Relaxed surfaces of S3AsSm4 (C2/m)

Miller indices refer to the conventional cell with roughly a = 13.5 Å, b = 4.1 Å, c = 7.0 Å, beta = 100.0°. A slab's termination, or an adsorbate's site, needn't be the most stable one. Unless it was free, the lattice is the bulk crystal's, which may come from another functional.

A (31-1) slab (4 As, 12 S and 16 Sm atoms), relaxed in r2SCAN:
32
Lattice="8.1123 0 0 -4.0485 8.1097 0 0 0 24.0999" pbc="T T F"
As 0.014 8.108 7.54
S -0.013 4.063 7.658
S 4.065 4.065 7.69
S 4.047 8.105 7.728
Sm 2.024 2.028 7.861
Sm -2.021 6.095 7.948
Sm 2.02 6.079 7.943
Sm 6.078 2.03 7.95
As 2.019 2.042 10.612
S 6.074 2.036 10.642
Sm -0.031 4.09 10.617
S -2.044 6.115 10.642
S 2.033 6.074 10.628
Sm 0.012 8.096 10.633
Sm 8.084 0.005 10.659
Sm 4.072 4.074 10.653
Sm 6.042 2.044 13.447
Sm 2.03 6.113 13.441
S 4.046 0.003 13.458
S 8.082 0.044 13.472
Sm 2.033 2.028 13.483
As -0.017 4.076 13.487
S 4.04 4.082 13.458
Sm -2.059 6.131 13.466
Sm 4.037 4.088 16.15
Sm -0.018 0.039 16.157
Sm 4.023 0.023 16.152
Sm -0.022 4.09 16.239
S 2.015 2.055 16.442
S 6.049 2.053 16.41
S 2.019 6.123 16.372
As -2.06 6.119 16.56

A (101) slab (4 As, 12 S and 16 Sm atoms), relaxed in r2SCAN:
32
Lattice="4.0648 0 0 0 16.1694 0 0 0 24.0753" pbc="T T F"
As 2.032 2.033 7.579
S 2.032 6.128 7.628
S 2.032 10.086 7.666
S 2.032 14.101 7.678
Sm 0 0.002 7.914
Sm 0 4.069 7.893
Sm 0 12.098 7.896
Sm 0 8.092 7.955
S 0 0.032 10.624
Sm 2.032 2.038 10.615
S 0 4.041 10.602
Sm 2.032 6.057 10.579
S 0 8.059 10.627
Sm 2.032 10.066 10.647
As 0 12.132 10.631
Sm 2.032 14.19 10.656
Sm 0 4.007 13.419
As 2.032 6.065 13.444
Sm 0 8.131 13.428
S 2.032 10.138 13.448
S 2.032 1.996 13.452
Sm 0 12.14 13.496
S 2.032 14.156 13.473
Sm 0 16.159 13.46
Sm 2.032 10.105 16.121
Sm 2.032 2.026 16.161
Sm 2.032 6.099 16.179
Sm 2.032 14.128 16.182
S 0 4.096 16.397
S 0 8.111 16.409
S 0 12.069 16.447
As 0 16.164 16.496
